Relaxed structures from a DFT study of the step Hf-O-H* + HfCl4 → Hf-O-HfCl3* + HCl (earlier: HfCl4 binds at O-H and loses Cl as HCl, then H2O replaces the grafted group's Cl with OH, releasing HCl (three times)) on α-cristobalite SiO2(101) with 4.9 single silanols per nm²

They can include metastable forms, forms that only their symmetry keeps from distorting, and reference structures, such as a clean host or a free molecule. Many lattices were held, and may come from another functional. Learned potentials proposed many of the starting structures, and made any amorphous part.

A slab (18 H, 1 Hf, 67 O and 32 Si atoms), relaxed in r2SCAN+rVV10 with the first 40 atoms held:
118
Lattice="12.8567 0 0 -2.0524 12.6918 0 0 0 22" pbc="T T F"
H 7.08 2.814 4.75
H 3.353 5.987 4.75
H -0.375 9.16 4.75
H 8.755 12.333 4.75
H 1.73 0.184 5.224
H 10.859 3.357 5.224
H 7.132 6.53 5.224
H 3.405 9.703 5.224
O 5.86 1.102 6.082
Si 6.589 2.542 6.105
O 2.133 4.275 6.082
Si 2.862 5.715 6.105
O 11.262 7.448 6.082
Si -0.866 8.888 6.105
O 7.535 10.621 6.082
Si 8.264 12.061 6.105
O 9.266 0.518 6.524
O 5.539 3.691 6.524
O 1.812 6.864 6.524
O 10.942 10.037 6.524
Si 2.254 0.294 6.593
O 0 2.816 6.648
Si 11.383 3.467 6.593
O 9.129 5.989 6.648
Si 7.656 6.64 6.593
O 5.402 9.162 6.648
Si 3.929 9.813 6.593
O 1.675 12.335 6.648
O 2.383 1.84 7.04
O 11.512 5.013 7.04
O 7.785 8.186 7.04
O 4.058 11.358 7.04
Si 5.232 0.017 7.095
Si 1.505 3.19 7.095
Si 10.634 6.363 7.095
Si 6.907 9.536 7.095
O 7.806 2.577 7.164
O 4.078 5.75 7.164
O 0.351 8.923 7.164
O 9.48 12.096 7.164
Si 9.109 1.721 7.599
O 10.409 2.677 7.617
Si 5.377 4.892 7.604
O 6.68 5.848 7.616
Si 1.649 8.062 7.599
O 2.952 9.021 7.617
Si 10.78 11.238 7.6
O -0.773 12.193 7.616
O 5.244 0.663 8.577
O 1.545 3.84 8.569
O 10.64 7.01 8.574
O 6.923 10.16 8.585
O 8.945 1.133 9.099
O 5.183 4.313 9.099
O 1.442 7.455 9.08
O 10.579 10.661 9.093
Si 4.582 0.428 10.027
O 0.108 2.169 9.979
Si 0.883 3.592 10.014
O 9.2 5.38 10.033
Si 9.996 6.79 10.037
Si 6.292 9.916 10.046
O 1.771 11.692 10.014
O 5.471 8.525 10.059
O -0.145 4.791 10.347
O 3.58 1.631 10.4
O 8.995 8.007 10.39
O 5.285 11.145 10.39
Si 9.462 1.383 10.615
Si 5.689 4.523 10.625
Si 1.953 7.657 10.603
Si -1.75 10.869 10.611
O 7.154 3.878 10.834
O 3.419 7.02 10.815
O -0.289 10.212 10.798
O 10.919 0.752 10.886
O 2.101 9.228 10.949
O 9.565 2.949 10.966
O 5.823 6.087 10.999
O -1.597 12.437 10.973
O 5.779 0.453 11.13
Si 12.476 1.117 11.117
O 2.036 3.613 11.147
Si 8.684 4.298 11.128
O 11.181 6.791 11.137
Si 1.249 10.595 11.097
Si 4.946 7.435 11.153
O 7.452 9.96 11.168
Si 5.075 12.336 11.448
Si 3.361 2.771 11.544
Si -0.369 5.913 11.498
O 8.397 0.617 11.581
O 4.649 3.751 11.595
O 0.911 6.903 11.584
Si 8.8 9.13 11.55
O 10.062 10.136 11.597
O -0.144 1.782 12.586
O 8.809 4.894 12.629
O 5.201 7.996 12.645
O 1.507 11.188 12.569
H 0.766 1.751 12.918
O -0.702 5.195 12.919
O 4.753 11.666 12.941
O 3.023 2.122 12.984
H 9.693 5.112 12.95
O 8.653 8.488 13.025
H -0.37 4.3 13.051
H 4.606 8.598 13.143
H 7.864 7.961 13.19
H 5.289 10.903 13.209
H 3.719 1.623 13.47
Hf 2.716 11.389 14.079
O 4.982 0.665 14.26
H 5.75 1.238 14.287
O 3.86 9.727 14.285
H 3.617 9.13 15
O 1.648 11.019 15.626
H 1.049 11.319 16.305

A slab (18 H, 1 Hf, 67 O and 32 Si atoms), relaxed in rev-vdW-DF2 with the first 40 atoms held:
118
Lattice="12.8567 0 0 -2.0524 12.6918 0 0 0 22" pbc="T T F"
H 7.08 2.814 4.75
H 3.353 5.987 4.75
H -0.375 9.16 4.75
H 8.755 12.333 4.75
H 1.73 0.184 5.224
H 10.859 3.357 5.224
H 7.132 6.53 5.224
H 3.405 9.703 5.224
O 5.86 1.102 6.082
Si 6.589 2.542 6.105
O 2.133 4.275 6.082
Si 2.862 5.715 6.105
O 11.262 7.448 6.082
Si -0.866 8.888 6.105
O 7.535 10.621 6.082
Si 8.264 12.061 6.105
O 9.266 0.518 6.524
O 5.539 3.691 6.524
O 1.812 6.864 6.524
O 10.942 10.037 6.524
Si 2.254 0.294 6.593
O 0 2.816 6.648
Si 11.383 3.467 6.593
O 9.129 5.989 6.648
Si 7.656 6.64 6.593
O 5.402 9.162 6.648
Si 3.929 9.813 6.593
O 1.675 12.335 6.648
O 2.383 1.84 7.04
O 11.512 5.013 7.04
O 7.785 8.186 7.04
O 4.058 11.358 7.04
Si 5.232 0.017 7.095
Si 1.505 3.19 7.095
Si 10.634 6.363 7.095
Si 6.907 9.536 7.095
O 7.806 2.577 7.164
O 4.078 5.75 7.164
O 0.351 8.923 7.164
O 9.48 12.096 7.164
Si 9.111 1.716 7.62
O 10.418 2.679 7.648
Si 5.378 4.887 7.625
O 6.69 5.849 7.647
Si 1.65 8.057 7.622
O 2.961 9.022 7.649
Si 10.781 11.233 7.622
O -0.763 12.193 7.648
O 5.246 0.673 8.589
O 1.548 3.852 8.579
O 10.639 7.023 8.586
O 6.924 10.171 8.597
O 8.937 1.113 9.126
O 5.171 4.293 9.127
O 1.433 7.438 9.111
O 10.56 10.647 9.123
Si 4.572 0.433 10.046
O 0.115 2.155 9.998
Si 0.877 3.598 10.032
O 1.773 11.677 10.032
O 9.2 5.37 10.056
Si 9.986 6.8 10.058
O 5.471 8.514 10.082
Si 6.282 9.924 10.065
O 3.545 1.633 10.416
O -0.177 4.794 10.358
O 8.962 8.016 10.409
O 5.248 11.151 10.402
Si 9.479 1.361 10.648
Si 1.966 7.631 10.642
Si -1.741 10.845 10.647
Si 5.704 4.497 10.659
O 3.434 6.966 10.848
O -0.279 10.15 10.811
O 10.937 0.696 10.912
O 7.171 3.82 10.855
O 9.62 2.936 10.999
O 5.873 6.07 11.037
O 2.146 9.211 10.996
O -1.546 12.419 11.017
Si 1.259 10.573 11.128
O 5.766 0.483 11.173
Si 12.497 1.098 11.156
O 2.029 3.647 11.183
Si 8.702 4.277 11.165
O 11.173 6.826 11.174
Si 4.965 7.414 11.193
O 7.438 9.997 11.208
Si -0.387 5.91 11.536
Si 5.061 12.34 11.486
O 8.406 0.61 11.636
Si 3.346 2.772 11.585
O 0.918 6.886 11.646
Si 8.779 9.134 11.596
O 4.66 3.737 11.655
O 10.068 10.126 11.659
O -0.135 1.778 12.635
O 1.491 11.177 12.614
O 8.808 4.869 12.683
O 5.223 7.976 12.699
H 0.786 1.742 12.974
O 2.983 2.112 13.03
H 9.703 5.081 13.014
O -0.751 5.174 12.957
O 4.732 11.662 12.99
H -0.414 4.268 13.084
O 8.608 8.48 13.078
H 7.778 7.996 13.238
H 4.615 8.582 13.199
H 5.291 10.908 13.269
H 3.684 1.61 13.53
Hf 2.686 11.366 14.145
O 4.938 0.654 14.336
O 3.855 9.707 14.35
H 5.714 1.231 14.395
H 3.625 9.103 15.077
O 1.599 10.979 15.685
H 0.97 11.273 16.354

A slab (18 H, 1 Hf, 67 O and 32 Si atoms), relaxed in PBEsol with the first 40 atoms held:
118
Lattice="12.8567 0 0 -2.0524 12.6918 0 0 0 22" pbc="T T F"
H 7.08 2.814 4.75
H 3.353 5.987 4.75
H -0.375 9.16 4.75
H 8.755 12.333 4.75
H 1.73 0.184 5.224
H 10.859 3.357 5.224
H 7.132 6.53 5.224
H 3.405 9.703 5.224
O 5.86 1.102 6.082
Si 6.589 2.542 6.105
O 2.133 4.275 6.082
Si 2.862 5.715 6.105
O 11.262 7.448 6.082
Si -0.866 8.888 6.105
O 7.535 10.621 6.082
Si 8.264 12.061 6.105
O 9.266 0.518 6.524
O 5.539 3.691 6.524
O 1.812 6.864 6.524
O 10.942 10.037 6.524
Si 2.254 0.294 6.593
O 0 2.816 6.648
Si 11.383 3.467 6.593
O 9.129 5.989 6.648
Si 7.656 6.64 6.593
O 5.402 9.162 6.648
Si 3.929 9.813 6.593
O 1.675 12.335 6.648
O 2.383 1.84 7.04
O 11.512 5.013 7.04
O 7.785 8.186 7.04
O 4.058 11.358 7.04
Si 5.232 0.017 7.095
Si 1.505 3.19 7.095
Si 10.634 6.363 7.095
Si 6.907 9.536 7.095
O 7.806 2.577 7.164
O 4.078 5.75 7.164
O 0.351 8.923 7.164
O 9.48 12.096 7.164
Si 9.113 1.719 7.614
O 10.415 2.681 7.636
Si 5.38 4.891 7.621
O 6.687 5.851 7.634
Si 1.652 8.06 7.616
O 2.958 9.023 7.637
Si 10.783 11.237 7.616
O -0.764 12.193 7.636
O 5.239 0.654 8.591
O 1.553 3.846 8.576
O 10.634 7.009 8.587
O 6.907 10.158 8.599
O 8.961 1.126 9.124
O 5.197 4.319 9.131
O 1.444 7.455 9.109
O 10.573 10.675 9.125
O 0.11 2.165 9.991
Si 0.881 3.598 10.025
Si 4.58 0.438 10.055
O 9.164 5.401 10.069
Si 9.986 6.804 10.06
O 5.449 8.537 10.114
Si 6.281 9.928 10.075
O 1.771 11.694 10.08
O -0.165 4.797 10.341
O 3.566 1.647 10.412
O 8.994 8.04 10.409
O 5.271 11.166 10.425
Si 9.477 1.397 10.648
Si 1.947 7.647 10.646
Si 5.69 4.532 10.674
Si -1.754 10.882 10.652
O -0.297 10.197 10.841
O 7.153 3.873 10.918
O 3.415 7.003 10.877
O 10.933 0.76 10.961
O 9.59 2.971 10.981
O 2.104 9.221 11.009
O -1.574 12.449 11.034
O 5.835 6.099 11.059
O 5.781 0.499 11.164
Si 12.497 1.139 11.172
O 2.028 3.643 11.174
Si 8.691 4.312 11.188
O 11.172 6.808 11.171
Si 4.942 7.445 11.226
O 7.446 9.996 11.2
Si 1.241 10.589 11.159
Si -0.387 5.898 11.523
Si 5.075 12.365 11.488
O 8.408 0.642 11.629
Si 3.346 2.778 11.578
O 4.641 3.759 11.649
O 0.902 6.887 11.636
Si 8.789 9.149 11.592
O 10.058 10.158 11.658
O -0.085 1.837 12.631
O 8.866 4.883 12.701
O 5.207 7.994 12.728
O 1.484 11.16 12.655
H 0.856 1.821 12.923
O -0.747 5.144 12.932
O 2.976 2.116 13.015
H -0.426 4.225 13.022
H 9.782 5.085 12.981
O 4.739 11.725 13.003
O 8.616 8.504 13.072
H 7.777 8.031 13.226
H 4.633 8.649 13.224
H 5.249 10.936 13.291
H 3.673 1.586 13.51
Hf 2.725 11.395 14.123
O 4.873 0.687 14.279
O 3.94 9.762 14.297
H 5.628 1.29 14.362
H 3.749 9.184 15.056
O 1.75 10.967 15.714
H 1.123 11.22 16.401

A slab (3 Cl, 17 H, 2 Hf, 67 O and 32 Si atoms), relaxed in r2SCAN+rVV10 with the first 40 atoms held:
121
Lattice="12.8567 0 0 -2.0524 12.6918 0 0 0 23" pbc="T T F"
H 7.08 2.814 4.75
H 3.353 5.987 4.75
H -0.375 9.16 4.75
H 8.755 12.333 4.75
H 1.73 0.184 5.224
H 10.859 3.357 5.224
H 7.132 6.53 5.224
H 3.405 9.703 5.224
O 5.86 1.102 6.082
Si 6.589 2.542 6.105
O 2.133 4.275 6.082
Si 2.862 5.715 6.105
O 11.262 7.448 6.082
Si -0.866 8.888 6.105
O 7.535 10.621 6.082
Si 8.264 12.061 6.105
O 9.266 0.518 6.524
O 5.539 3.691 6.524
O 1.812 6.864 6.524
O 10.942 10.037 6.524
Si 2.254 0.294 6.593
O 0 2.816 6.648
Si 11.383 3.467 6.593
O 9.129 5.989 6.648
Si 7.656 6.64 6.593
O 5.402 9.162 6.648
Si 3.929 9.813 6.593
O 1.675 12.335 6.648
O 2.383 1.84 7.04
O 11.512 5.013 7.04
O 7.785 8.186 7.04
O 4.058 11.358 7.04
Si 5.232 0.017 7.095
Si 1.505 3.19 7.095
Si 10.634 6.363 7.095
Si 6.907 9.536 7.095
O 7.806 2.577 7.164
O 4.078 5.75 7.164
O 0.351 8.923 7.164
O 9.48 12.096 7.164
Si 9.105 1.718 7.604
O 10.409 2.671 7.619
Si 5.379 4.895 7.607
O 6.683 5.847 7.616
Si 1.647 8.065 7.592
O 2.954 9.019 7.618
Si 10.779 11.237 7.599
O -0.774 12.192 7.616
O 5.268 0.665 8.578
O 1.505 3.81 8.59
O 10.656 7.002 8.575
O 6.975 10.168 8.578
O 8.898 1.133 9.101
O 5.189 4.349 9.117
O 1.419 7.461 9.068
O 10.577 10.639 9.083
O 1.765 11.659 9.92
Si 4.593 0.385 10.013
O 9.314 5.273 10.013
Si 10.049 6.72 10.041
O 5.588 8.429 9.962
Si 6.357 9.848 10.025
O 0.114 2.134 10.056
Si 0.892 3.554 10.065
O 3.606 1.579 10.428
O 8.994 7.887 10.416
O 5.291 11.026 10.368
O -0.121 4.749 10.459
Si 9.432 1.297 10.624
Si 5.708 4.516 10.646
Si 1.982 7.659 10.568
Si -1.752 10.828 10.601
O 3.45 7.007 10.697
O 10.892 0.649 10.803
O 7.188 3.901 10.813
O -0.279 10.179 10.77
O 2.136 9.23 10.927
Si 1.256 10.582 11.024
O -1.61 12.388 10.981
O 5.771 0.332 11.142
Si 12.426 1.05 11.137
O 9.535 2.846 11.052
Si 8.73 4.246 11.128
O 5.807 6.064 11.112
O 11.235 6.767 11.131
Si 4.958 7.437 11.08
O 2.082 3.562 11.158
O 7.494 9.881 11.167
Si 5.066 12.2 11.435
O 8.382 0.485 11.58
Si 3.402 2.729 11.566
O 4.699 3.694 11.6
Si -0.303 5.928 11.557
O 0.973 6.923 11.583
Si 8.833 9.035 11.557
O 10.082 10.06 11.579
O 5.067 8.289 12.463
O 1.533 11.242 12.475
O 12.498 1.631 12.643
O 8.87 4.916 12.604
O 4.699 11.428 12.887
H 0.489 1.93 12.989
O 3.089 2.094 13.016
H 9.755 4.923 12.993
O -0.541 5.264 13.015
O 8.712 8.395 13.033
H 5.071 10.527 12.979
H 8.358 7.504 13.108
H 4.616 7.95 13.253
H 3.783 1.657 13.541
H -0.287 5.812 13.771
Hf 2.729 11.371 13.987
O 4.93 0.545 14.565
Cl 3.212 6.574 14.613
O 3.553 9.686 14.565
Cl 0.013 7.925 14.93
H 5.363 1.095 15.22
O 1.378 10.572 15.347
H 0.424 10.701 15.373
Hf 2.257 8.576 15.501
Cl 2.705 8.533 17.779

A slab (3 Cl, 17 H, 2 Hf, 67 O and 32 Si atoms), relaxed in rev-vdW-DF2 with the first 40 atoms held:
121
Lattice="12.8567 0 0 -2.0524 12.6918 0 0 0 23" pbc="T T F"
H 7.08 2.814 4.75
H 3.353 5.987 4.75
H -0.375 9.16 4.75
H 8.755 12.333 4.75
H 1.73 0.184 5.224
H 10.859 3.357 5.224
H 7.132 6.53 5.224
H 3.405 9.703 5.224
O 5.86 1.102 6.082
Si 6.589 2.542 6.105
O 2.133 4.275 6.082
Si 2.862 5.715 6.105
O 11.262 7.448 6.082
Si -0.866 8.888 6.105
O 7.535 10.621 6.082
Si 8.264 12.061 6.105
O 9.266 0.518 6.524
O 5.539 3.691 6.524
O 1.812 6.864 6.524
O 10.942 10.037 6.524
Si 2.254 0.294 6.593
O 0 2.816 6.648
Si 11.383 3.467 6.593
O 9.129 5.989 6.648
Si 7.656 6.64 6.593
O 5.402 9.162 6.648
Si 3.929 9.813 6.593
O 1.675 12.335 6.648
O 2.383 1.84 7.04
O 11.512 5.013 7.04
O 7.785 8.186 7.04
O 4.058 11.358 7.04
Si 5.232 0.017 7.095
Si 1.505 3.19 7.095
Si 10.634 6.363 7.095
Si 6.907 9.536 7.095
O 7.806 2.577 7.164
O 4.078 5.75 7.164
O 0.351 8.923 7.164
O 9.48 12.096 7.164
Si 9.107 1.713 7.626
Si 5.38 4.89 7.629
O 6.692 5.849 7.648
Si 1.648 8.059 7.613
O 2.963 9.019 7.649
Si 10.78 11.232 7.62
O -0.764 12.193 7.647
O 10.418 2.672 7.651
O 5.266 0.675 8.591
O 1.503 3.825 8.6
O 10.657 7.018 8.583
O 6.981 10.177 8.59
O 8.892 1.117 9.132
O 5.18 4.33 9.147
O 1.403 7.441 9.095
O 10.561 10.619 9.109
O 1.763 11.648 9.945
Si 4.582 0.393 10.035
O 9.313 5.266 10.03
O 5.582 8.424 9.986
Si 6.349 9.858 10.046
O 0.119 2.121 10.074
Si 0.881 3.563 10.082
Si 10.038 6.731 10.056
O 3.57 1.586 10.444
O 8.958 7.895 10.427
O 5.26 11.038 10.374
O -0.164 4.75 10.475
Si 1.99 7.632 10.601
Si -1.742 10.802 10.634
Si 9.447 1.278 10.662
Si 5.719 4.495 10.684
O 3.46 6.948 10.717
O 10.91 0.602 10.838
O 7.202 3.851 10.846
O -0.27 10.116 10.788
O 2.18 9.211 10.963
O -1.557 12.37 11.015
O 9.585 2.836 11.095
Si 4.966 7.419 11.117
Si 1.266 10.557 11.059
O 5.759 0.364 11.184
Si 12.45 1.029 11.176
O 2.072 3.606 11.191
Si 8.748 4.233 11.166
O 5.851 6.053 11.154
O 11.225 6.809 11.162
O 7.478 9.911 11.213
Si 5.051 12.202 11.473
O 8.388 0.478 11.639
Si 3.38 2.735 11.606
Si -0.326 5.929 11.595
O 0.979 6.907 11.642
Si 8.814 9.032 11.599
O 10.082 10.053 11.637
O 4.704 3.684 11.662
O 5.049 8.276 12.515
O 1.524 11.222 12.525
O 12.527 1.612 12.695
O 8.888 4.918 12.651
O 4.67 11.408 12.927
H 0.542 1.868 13.048
H 9.782 4.898 13.047
H 5.045 10.495 13.011
O 3.034 2.09 13.06
O -0.601 5.254 13.058
H 8.392 7.442 13.13
O 8.677 8.371 13.079
H 4.623 7.893 13.313
H 3.731 1.648 13.597
H -0.339 5.803 13.825
Hf 2.701 11.364 14.061
O 4.886 0.559 14.618
Cl 3.248 6.571 14.739
O 3.548 9.699 14.683
Cl 0.013 7.869 15.037
H 5.332 1.113 15.275
O 1.328 10.555 15.407
H 0.361 10.661 15.406
Hf 2.252 8.566 15.613
Cl 2.677 8.54 17.903

A slab (3 Cl, 17 H, 2 Hf, 67 O and 32 Si atoms), relaxed in PBEsol with the first 40 atoms held:
121
Lattice="12.8567 0 0 -2.0524 12.6918 0 0 0 23" pbc="T T F"
H 7.08 2.814 4.75
H 3.353 5.987 4.75
H -0.375 9.16 4.75
H 8.755 12.333 4.75
H 1.73 0.184 5.224
H 10.859 3.357 5.224
H 7.132 6.53 5.224
H 3.405 9.703 5.224
O 5.86 1.102 6.082
Si 6.589 2.542 6.105
O 2.133 4.275 6.082
Si 2.862 5.715 6.105
O 11.262 7.448 6.082
Si -0.866 8.888 6.105
O 7.535 10.621 6.082
Si 8.264 12.061 6.105
O 9.266 0.518 6.524
O 5.539 3.691 6.524
O 1.812 6.864 6.524
O 10.942 10.037 6.524
Si 2.254 0.294 6.593
O 0 2.816 6.648
Si 11.383 3.467 6.593
O 9.129 5.989 6.648
Si 7.656 6.64 6.593
O 5.402 9.162 6.648
Si 3.929 9.813 6.593
O 1.675 12.335 6.648
O 2.383 1.84 7.04
O 11.512 5.013 7.04
O 7.785 8.186 7.04
O 4.058 11.358 7.04
Si 5.232 0.017 7.095
Si 1.505 3.19 7.095
Si 10.634 6.363 7.095
Si 6.907 9.536 7.095
O 7.806 2.577 7.164
O 4.078 5.75 7.164
O 0.351 8.923 7.164
O 9.48 12.096 7.164
Si 9.109 1.717 7.622
O 10.417 2.674 7.638
Si 5.382 4.893 7.625
O 6.69 5.85 7.635
Si 1.649 8.062 7.605
O 2.96 9.02 7.638
Si 10.782 11.234 7.614
O -0.767 12.195 7.636
O 5.263 0.664 8.589
O 1.491 3.814 8.601
O 10.668 7.01 8.58
O 6.964 10.157 8.596
O 8.918 1.149 9.139
O 1.411 7.447 9.085
O 10.58 10.633 9.105
O 5.201 4.361 9.153
Si 4.584 0.405 10.036
O 9.296 5.279 10.012
Si 10.037 6.73 10.043
O 5.546 8.452 10.024
O 1.742 11.678 9.969
O 0.107 2.141 10.099
Si 0.883 3.57 10.09
Si 6.348 9.861 10.061
O 3.592 1.611 10.438
O 8.973 7.905 10.397
O 5.29 11.062 10.397
O -0.144 4.765 10.493
Si 1.976 7.659 10.591
Si 11.104 10.823 10.636
Si 9.438 1.324 10.677
Si 5.704 4.537 10.698
O 3.437 6.978 10.743
O -0.28 10.16 10.828
O 10.897 0.666 10.903
O 7.188 3.918 10.9
O 2.16 9.236 10.931
O -1.597 12.387 11.018
O 9.551 2.877 11.118
Si 1.261 10.58 11.075
O 5.762 0.376 11.175
Si 12.447 1.059 11.208
O 2.08 3.612 11.186
Si 8.739 4.283 11.18
O 5.811 6.086 11.181
O 11.21 6.795 11.159
Si 4.934 7.453 11.157
O 7.486 9.899 11.213
Si 5.056 12.23 11.477
O 8.376 0.52 11.64
Si 3.387 2.746 11.601
Si -0.325 5.95 11.596
O 0.957 6.951 11.631
Si 8.821 9.022 11.581
O 10.074 10.056 11.622
O 4.694 3.71 11.661
O 1.556 11.203 12.547
O 8.932 5.001 12.641
O 5.01 8.297 12.554
O 12.589 1.627 12.723
O 4.665 11.473 12.941
H 0.632 1.851 13.032
O 3.032 2.101 13.047
H 9.842 4.981 13.003
O 8.681 8.331 13.042
O -0.592 5.323 13.077
H 8.54 7.366 13.057
H 5.056 10.574 13.079
H 4.692 7.866 13.384
H 3.713 1.628 13.592
H -0.249 5.854 13.826
Hf 2.72 11.408 14.077
O 4.777 0.604 14.61
O 3.702 9.884 14.817
Cl 3.728 6.774 15.071
H 5.179 1.161 15.294
Cl 0.387 7.685 15.265
H 0.409 10.475 15.318
O 1.379 10.509 15.385
Hf 2.507 8.692 15.787
Cl 2.878 8.886 18.064
